Relaxed structures: amorphous Si73Al27 oxynitride with 55% N

A learned potential made each cell by melting and quenching, and DFT then relaxed it at 0 K.

A cell of the glass, with its volume free (Al11N33O27Si30), relaxed in r2SCAN+rVV10:
101
Lattice="10.5494 0 0 0 10.5494 0 0 0 10.5494" pbc="T T T"
O 6.994 3.794 0.087
O 4.014 3.959 0.177
Si 8.267 5.086 0.171
Al 4.204 0.177 0.261
O 5.481 1.323 0.369
N 0.329 1.728 0.786
Al 5.402 2.95 0.792
Al 6.294 7.097 0.841
Si 9.29 1.215 0.912
Al 4.233 5.633 0.961
Si 8.327 8.984 1.012
N 1.123 4.304 1.28
Al 2.681 8.345 1.269
N 6.735 8.795 1.504
N 4.102 9.484 1.516
N 8.824 4.963 1.765
N 9.451 7.87 1.756
O 1.292 9.278 1.803
O 8.324 2.14 1.913
N 9.081 10.351 1.885
Si 0.999 2.733 2.031
N 2.973 6.6 2.096
N 5.651 5.892 2.22
O 2.457 2.098 2.321
Si 10.394 9.151 2.375
O 4.984 3.099 2.489
Si 1.771 5.399 2.503
Si 5.453 9.437 2.546
Si 9.335 6.408 2.615
Si 8.926 3.511 2.705
Al 7.861 0.735 3.147
Si 3.546 2.935 3.224
N 10.384 2.903 3.337
N 0.348 6.077 3.274
Al 6.803 5.052 3.449
Al 4.442 6.794 3.414
N 6.074 0.376 3.457
N 2.713 4.395 3.605
O 5.095 8.363 3.703
O 7.759 3.579 3.751
N 8.113 6.405 3.796
O 10.351 9.242 3.98
N 3.825 1.886 4.589
Si 5.402 1.329 4.703
N 8.655 0.727 4.783
O 5.911 4.538 4.87
Si 0.387 5.887 4.953
Si 10.374 2.854 5.146
O 4.31 6.284 5.217
Si 9.452 9.831 5.176
Al 2.943 5.068 5.349
Si 8.183 7.143 5.269
O 0.117 4.413 5.491
O 1.788 6.346 5.522
N 0.985 1.75 5.627
N 8.162 8.795 5.604
O 9.843 6.891 5.701
Si 2.652 2.074 5.889
Si 5.669 5.642 5.973
N 6.255 2.005 6.053
Si 7.987 1.547 6.188
O 9.066 2.753 6.193
O 6.938 6.625 6.151
O 2.914 3.63 6.318
O 0.03 9.596 6.423
O 5.649 9.685 6.542
Si 7.258 9.433 6.899
Al 0.972 0.494 7.023
N 2.817 0.783 7.029
Al 0.006 7.877 7.092
N 8.157 0.281 7.42
Si 5.694 3.17 7.479
N 5.422 4.934 7.496
O 4.394 7.537 7.77
O 1.47 7.587 7.852
O 9.228 7.393 8.041
Si 5.222 8.906 7.961
O 7.176 2.929 8.19
N 6.838 8.482 8.276
N 4.35 2.607 8.426
Si 3.638 0.98 8.457
Si 4.624 6.124 8.631
N 0.162 0.671 8.688
N 3.05 5.433 8.75
Si 9.058 0.175 8.926
O 4.622 10.165 8.873
Si 1.895 6.724 9.129
Si 8.166 7.821 9.13
Si 3.177 3.77 9.203
N 1.544 3.198 9.357
Si 8.032 2.923 9.552
O 0.621 5.873 9.714
Si 1.199 1.517 9.808
N 9.314 4.044 9.818
N 2.747 0.858 9.905
N 8.774 9.264 9.904
N 8.431 1.355 10.013
Si 0.492 4.329 10.163
N 5.086 6.519 10.177
O 2.418 7.772 10.208
N 7.828 6.646 10.339

A cell of the glass, with its volume free (Al11N33O27Si30), relaxed in r2SCAN+rVV10:
101
Lattice="10.2738 0 0 0 10.2738 0 0 0 10.2738" pbc="T T T"
Si 7.525 6.026 0.137
N 6.472 7.485 0.098
N 8.85 9.546 0.051
Al 7.62 2.911 0.166
O 9.511 3.375 0.199
N 3.561 8.79 0.223
Si 7.18 9.085 0.252
Al 4.701 4.103 0.396
N 4.094 6.062 0.388
N 6.797 4.644 0.956
O 8.798 6.467 0.966
N 1.328 5.164 1.108
O 7.904 1.561 1.248
O 1.667 2.234 1.242
Al 0.514 3.521 1.39
Si 8.687 0.209 1.545
N 4.233 1.006 1.523
Al 5.088 7.119 1.536
Al 1.02 9.602 1.5
O 0.748 7.819 1.574
Si 3.882 9.622 1.755
Al 9.227 7.76 2.033
N 7.64 9.061 1.993
N 3.823 3.711 2.065
Si 3.009 2.175 2.172
Si 1.185 6.359 2.302
N 5.063 8.732 2.545
O 2.444 9.688 2.53
N 9.947 10.227 2.638
Si 6.651 4.645 2.736
O 9.855 3.737 2.819
N 5.26 5.876 3.024
O 6.362 3.07 3.116
Si 3.771 4.886 3.262
Si 6.555 9.22 3.349
N 2.498 6.114 3.402
N 10.049 6.542 3.481
O 2.436 1.732 3.612
N 7.842 5.212 3.818
Si 9.526 4.862 3.878
N 7.172 0.483 3.983
Al 1.79 0.174 4.199
Si 6.226 1.888 4.244
O 1.302 8.495 4.31
Al 9.085 0.22 4.359
N 6.698 7.853 4.368
O 4.758 1.349 4.627
Si 5.231 6.975 4.567
O 4.128 4.281 4.762
Si 2.296 7.191 4.787
Si 7.471 6.433 5.008
O 0.355 0.879 5.14
Si 10.168 7.554 5.118
O 0.059 4.355 5.213
N 3.844 7.596 5.257
N 9.17 8.941 5.372
O 6.316 2.956 5.627
O 2.848 10.205 5.624
N 6 5.899 5.688
Si 5.343 4.364 5.861
O 8.606 1.882 5.977
N 1.196 6.842 6.037
Si 4.072 0.96 6.063
N 8.757 6.609 6.065
Si 10.05 1.339 6.632
Al 3.659 8.813 6.619
Si 0.748 4.165 6.664
O 7.863 4.241 6.72
O 3.523 2.189 6.948
O 2.323 4.46 6.862
N 4.937 10.029 6.894
Si 7.535 2.644 7.008
Si 8.873 8.852 7.077
N 0.501 2.628 7.408
O 4.882 4.24 7.398
Si 8.578 5.535 7.385
O 6.66 1.385 7.536
N 9.525 0.144 7.695
Si 3.4 3.612 7.773
N 7.211 8.73 7.778
N 10.149 5.08 7.929
Al 0.881 6.789 7.871
Si 6.218 10.173 7.943
O 2.656 8.931 8.046
N 9.896 8.044 8.227
O 4.821 7.426 8.272
Si 6.448 7.374 8.527
O 8.089 2.895 8.648
N 7.506 6.017 8.665
Al 9.816 3.387 8.778
N 2.217 6.558 9.05
Si 10.061 9.535 9.085
O 3.659 0.918 9.247
N 3.204 3.877 9.441
Si 2.706 9.865 9.373
Si 3.634 7.341 9.489
N 6.086 10.191 9.741
N 1.142 10.039 9.98
O 5.688 2.616 10.135
Si 2.494 5.288 10.142
Si 4.953 1.14 10.247

A cell of the glass, with its volume free (Al11N33O27Si30), relaxed in r2SCAN+rVV10:
101
Lattice="10.5172 0 0 0 10.5172 0 0 0 10.5172" pbc="T T T"
O 3.594 3.65 0.026
O 8.035 7.187 0.039
Al 2.044 2.418 0.113
O 9.503 5.076 0.121
Al 1.774 7.581 0.066
N 1.902 9.44 0.057
O 4.668 9.835 0.215
Si 8.068 10.163 0.164
N 3.224 6.568 0.43
Si 0.417 10.204 0.397
O 8.359 1.108 0.876
Si 3.041 4.936 0.885
N 1.445 4.374 1.026
O 5.781 6.856 0.953
Si 7.134 2.187 1.166
Si 0.103 5.436 1.245
N 6.92 9.393 1.233
Si 7.114 7.68 1.309
N 0.538 7.082 1.409
Si 5.388 10.365 1.623
Si 4.371 6.741 1.687
N 1.925 1.864 1.84
O 7.851 3.416 1.918
N 5.901 1.449 2.035
N 0.17 9.925 2.155
N 4.049 5.137 2.262
Al 0.966 3.263 2.532
O 10.11 4.499 2.55
O 7.634 7.169 2.726
Si 0.534 8.226 2.725
O 4.395 7.877 2.845
N 3.963 10.46 2.752
O 10.045 2.139 2.934
Si 2.957 1.348 3.024
Si 8.855 3.423 3.188
Si 0.215 0.605 3.376
O 3.72 2.75 3.515
O 1.992 8.486 3.48
Si 3.524 9.029 3.637
Si 4.325 4.278 3.662
Al 6.046 1.948 3.834
O 5.892 3.87 3.891
O 10.124 7.553 3.857
Al 8.642 6.677 3.997
O 8.442 4.841 4.077
N 1.723 0.976 4.284
N 6.706 0.012 4.405
N 7.924 2.413 4.446
O 1.116 3.53 4.408
N 9.713 0.121 4.687
Si 8.117 0.732 4.882
N 3.706 5.172 4.996
Al 7.231 4.088 5.09
N 4.119 9.393 5.191
Si 5.352 0.022 5.404
Al 1.933 4.76 5.431
N 5.094 1.717 5.501
Si 1.342 2.148 5.476
N 8.234 6.718 5.814
O 2.345 3.156 6.345
Si 10.109 0.081 6.379
Si 4.577 5.595 6.429
N 5.931 4.425 6.521
N 0.651 5.67 6.451
O 8.356 0.303 6.631
O 8.614 4.392 6.747
O 2.48 7.754 6.688
N 0.35 1.573 6.751
Si 5.398 2.639 6.849
Si 9.472 5.877 6.803
N 5.375 7.123 6.754
Si 7.063 7.402 6.789
Al 4.166 8.652 6.867
O 5.755 10.047 6.996
N 0.178 9.37 7.386
Si 1.81 6.416 7.509
N 6.946 2.487 7.579
N 3.153 5.29 7.567
Si 7.268 4.153 7.683
Si 7.233 10.046 7.714
N 7.728 8.49 7.845
Si 2.861 3.593 7.874
Si 1.736 8.814 7.903
N 4.286 2.777 8.082
N 3.239 9.569 8.25
N 9.342 6.514 8.343
Al 0.162 2.075 8.575
Al 9.546 8.371 8.599
N 1.304 7.388 8.811
O 1.601 3.17 8.856
O 9.074 2.546 8.983
O 7.283 5.04 9.022
Si 7.569 1.951 9.068
N 7.383 0.268 9.181
Si 8.528 5.93 9.676
Al 4.718 2.502 9.837
Si 3.301 10.135 9.882
O 3.368 1.273 10.026
O 0.631 1.214 10.117
N 6.486 2.614 10.196
N 9.557 9.459 10.173

A cell of the glass, with its volume free (Al11N33O27Si30), relaxed in r2SCAN+rVV10:
101
Lattice="10.5178 0 0 0 10.5178 0 0 0 10.5178" pbc="T T T"
Si 1.691 3.886 0.135
O 2.78 5.121 0.104
Al 3.182 9.475 0.221
N 6.676 9.944 0.589
N 8.003 4.941 0.761
Si 6.435 5.611 0.775
N 1.459 9.431 0.931
O 6.688 2.163 0.979
Si 5.285 2.997 1.216
N 6.545 7.163 1.396
O 4.354 8.819 1.354
Si 5.912 8.717 1.463
Si 6.973 0.744 1.65
O 1.68 3.445 1.706
N 5.666 4.546 1.924
O 8.509 0.542 2.079
O 4.342 2.179 2.178
Al 8.537 4.835 2.544
O 10.258 5.112 2.57
Si 1.607 9.686 2.611
O 10.038 2.618 2.7
Si 0.591 3.805 2.852
O 2.993 10.432 2.926
O 6.168 0.566 3.11
Si 6.751 7.132 3.089
Si 9.558 1.17 3.151
O 6.663 8.786 3.177
N 0.324 0.135 3.271
Al 4.294 0.947 3.348
O 7.783 3.46 3.487
Si 5.209 4.883 3.523
O 3.725 4.234 3.58
N 8.058 6.275 3.586
N 5.226 6.588 3.732
N 1.159 8.438 3.9
Al 7.447 10.157 4.311
N 1.097 3.991 4.548
Si 0.007 9.551 4.501
N 8.735 0.996 4.623
O 8.993 8.845 4.6
Si 2.751 4.38 4.831
O 3.986 8.712 4.773
Al 8.86 7.098 4.929
Si 7.422 3.534 5.031
Si 4.265 7.18 4.954
N 6.08 4.615 5.084
N 4.355 1.109 5.17
N 2.874 6.074 5.215
Al 1.481 7.315 5.225
O 10.417 6.34 5.535
Al 4.754 9.949 5.71
Si 0.049 4.661 5.79
O 3.392 3.557 6.046
N 8.973 3.983 5.973
O 7.334 7.093 6.049
N 6.656 9.867 6.028
O 0.381 9.991 6.027
Al 9.053 1.85 6.137
Si 6.197 5.838 6.33
Si 3.64 1.954 6.431
N 7.275 2.46 6.526
N 4.887 6.934 6.673
N 1.979 1.611 6.877
O 2.141 7.659 6.913
Si 7.313 8.588 6.998
Al 3.226 6.17 7.097
Si 0.886 0.336 7.296
O 4.246 9.63 7.314
Al 6.294 1.105 7.421
N 0.811 4.459 7.357
O 8.907 8.338 7.352
Si 7.891 3.815 7.511
O 6.773 4.987 7.575
N 10.176 1.649 7.664
N 4.6 1.803 7.839
Si 1.204 2.773 7.902
O 3.631 5.02 8.243
Si 4.748 8.419 8.215
Si 1.871 8.307 8.457
N 6.463 8.549 8.536
N 1.113 9.82 8.6
N 7.624 0.567 8.676
Si 0.274 5.525 8.697
N 9.062 5.885 8.733
N 0.629 7.186 8.849
Si 9.439 7.624 8.8
Si 8.975 1.576 9.044
N 8.467 3.259 8.994
N 3.41 8.138 9.233
Si 3.772 1.922 9.364
N 2.103 2.724 9.372
Si 7.501 9.614 9.62
Si 4.13 4.801 9.747
N 9.027 8.834 9.912
Si 8.97 4.633 9.976
O 5.46 5.711 9.996
O 3.74 0.514 10.129
N 0.196 4.512 10.091
O 9.866 1.02 10.248
N 4.591 3.212 10.198
Al 0.108 9.909 10.286

A cell of the glass, with its volume free (Al11N33O27Si30), relaxed in r2SCAN+rVV10:
101
Lattice="10.5188 0 0 0 10.5188 0 0 0 10.5188" pbc="T T T"
Si 2.352 7.913 0.022
Si 4.005 2.442 0.14
N 2.837 3.698 0.324
Si 9.411 4.957 0.349
N 8.58 3.416 0.46
O 3.031 6.409 0.5
Si 8.198 10.279 0.619
O 6.981 9.214 0.66
Si 6.707 5.988 0.772
N 9.503 9.195 0.839
Si 1.234 3.356 1.009
N 8.4 6.209 1.067
O 5.854 4.588 1.163
N 0.316 4.757 1.325
N 2.043 8.937 1.348
N 4.686 9.995 1.426
N 5.766 7.152 1.538
Si 8.881 7.751 1.656
O 7.619 0.867 1.795
N 4.365 2.235 1.871
Si 6.282 8.719 2.105
Al 0.403 9.167 2.084
Al 8.186 2.577 2.166
Al 4.192 6.557 2.222
Al 5.788 0.923 2.329
O 1.626 2.494 2.346
Si 5.23 3.74 2.392
O 10.337 7.398 2.41
Si 3.338 9.398 2.41
Al 10.478 5.671 2.91
N 7.856 8.289 2.936
Si 2.98 1.907 2.995
N 6.523 2.814 3.049
N 4.215 4.932 3.124
O 2.875 0.287 3.167
N 3.759 7.991 3.247
O 5.999 9.936 3.354
N 9.356 2.29 3.607
N 10.221 9.998 3.557
O 9.137 4.918 3.811
Si 8.876 9.011 4.114
O 1.114 5.672 4.17
Si 9.643 0.829 4.394
N 3.4 2.716 4.422
Si 9.371 3.6 4.71
Si 3.83 4.349 4.682
Al 6.314 2.675 4.845
O 8.182 10.467 4.769
Al 3.321 7.401 4.93
Al 6.37 10.281 5.071
O 9.453 7.986 5.222
N 1.791 8.225 5.292
N 5.394 1.222 5.382
O 5.413 4.193 5.371
N 7.897 3.357 5.73
Si 1.127 5.181 5.71
O 4.829 6.973 5.669
Si 3.801 1.722 5.825
N 0.221 3.683 5.845
O 2.564 0.711 5.866
O 10.138 1.186 5.928
N 2.867 5.136 5.861
O 6.599 8.934 6.031
Si 0.342 7.88 6.069
Al 6.801 4.849 6.248
Al 2.184 9.645 6.356
O 7.256 6.431 6.453
Si 6.076 7.523 6.522
N 0.386 6.322 6.841
Si 0.116 2.355 6.975
O 3.785 2.755 7.084
O 3.736 9.254 7.074
N 0.429 9.192 7.201
Si 7.871 2.759 7.348
Al 3.285 4.375 7.514
O 6.956 1.467 7.618
O 1.332 1.862 7.947
O 6.798 3.97 7.852
N 9.35 2.677 8.137
O 5.643 7.737 8.091
Si 4.635 8.959 8.358
Si 0.585 6.048 8.544
N 1.922 5.062 8.659
Si 0.54 9.007 8.798
N 4.407 4.87 8.907
Si 6.481 1.116 9.146
N 5.376 10.355 9.149
Si 5.897 4.218 9.265
O 9.804 5.416 9.336
Si 1.515 1.305 9.485
N 0.973 7.547 9.499
O 0.883 10.329 9.577
O 6.797 5.506 9.735
N 3.539 8.742 9.671
N 8.151 0.872 9.832
N 5.596 2.549 9.838
Si 9.266 2.282 9.864
Si 3.058 5.088 9.901
N 3.097 1.09 10.136
Si 4.124 10.197 10.346
N 0.424 2.238 10.427

A cell of the glass, with its volume free (Al11N33O27Si30), relaxed in r2SCAN+rVV10:
101
Lattice="10.5587 0 0 0 10.5587 0 0 0 10.5587" pbc="T T T"
N 2.057 3.418 0.02
Si 2.286 5.27 0.057
N 3.97 4.908 0.291
Si 2.743 10.511 0.557
Al 6.857 1.292 0.661
O 6.768 8.5 0.743
O 5.008 2.377 0.758
O 1.624 9.335 0.812
Al 7.564 5.539 0.948
Si 9.281 2.991 1.099
O 4.584 7.302 1.055
O 9.118 4.703 1.151
Si 10.141 6.144 1.213
N 9.54 9.57 1.173
N 1.099 5.302 1.332
Al 5.031 8.938 1.441
Si 4.8 5.806 1.47
O 8.589 6.853 1.63
N 7.797 2.445 1.672
Si 1.399 3.613 1.733
N 5.911 0.252 1.879
N 3.044 0.856 1.91
O 6.226 5.162 1.884
Al 8.214 8.567 1.852
Si 0.453 9.226 1.902
Si 4.558 1.406 2.1
N 0.004 2.809 2.274
O 0.268 7.498 2.397
O 2.528 3.518 2.883
O 4.027 5.578 2.885
N 4.987 8.975 3.326
O 1.015 9.85 3.291
Al 7.136 2.269 3.419
N 4.973 2.579 3.414
Si 6.327 10.037 3.432
Si 3.905 4.112 3.484
N 7.748 8.89 3.633
Si 10.038 2.417 3.922
O 9.624 0.879 4.027
Si 0.228 6.896 4.02
N 9.315 6.102 4.215
N 8.524 3.268 4.263
N 6.922 0.72 4.376
O 1.647 6.187 4.372
Si 8.259 4.852 4.499
Al 7.761 7.273 4.587
N 6.821 5.657 4.782
Si 4.365 8.562 4.823
Al 8.474 10.403 4.787
Si 1.22 9.523 4.884
N 0.038 8.248 5.037
Si 4.426 2.494 5.148
O 0.609 2.763 5.062
N 2.665 8.623 5.117
O 3.005 1.691 5.196
N 4.223 4.213 5.171
Si 2.698 6.91 5.449
N 4.425 6.896 5.392
Si 5.352 5.463 5.718
O 5.204 9.574 5.794
Si 1.573 1.802 5.998
N 0.892 0.211 6.066
O 8.058 7.661 6.317
N 5.376 1.973 6.381
Si 9.696 8.179 6.457
N 9.045 9.789 6.573
Si 5.358 0.323 6.763
O 2.295 6.313 6.875
Si 10.172 0.305 7.316
N 5.876 4.923 7.297
O 6.768 0.093 7.442
O 9.342 1.756 7.562
Al 7.42 9.063 7.561
N 1.739 2.148 7.661
N 10.509 7.322 7.706
Al 5.551 3.142 7.764
N 4.03 0.069 7.891
Si 1.219 6.138 8.039
O 8.594 5.642 8.101
O 0.628 4.669 8.237
Si 3.062 1.411 8.485
Si 7.113 5.089 8.452
N 5.783 8.408 8.586
O 7.262 3.323 8.689
O 10.422 10.298 8.804
N 4.184 2.689 8.872
Si 9.309 6.939 8.856
Si 8.543 2.09 8.994
Al 0.788 3.111 9.027
Si 4.571 9.466 9
N 8.312 8.328 9.121
O 2.085 6.356 9.438
O 2.303 0.849 9.817
N 7.838 0.769 9.798
Si 6.771 7.745 9.793
N 6.861 6.024 9.89
N 9.756 2.763 10.006
Al 9.148 9.974 9.973
O 10.104 6.631 10.223
Si 3.879 3.256 10.416
N 4.125 9.663 10.552
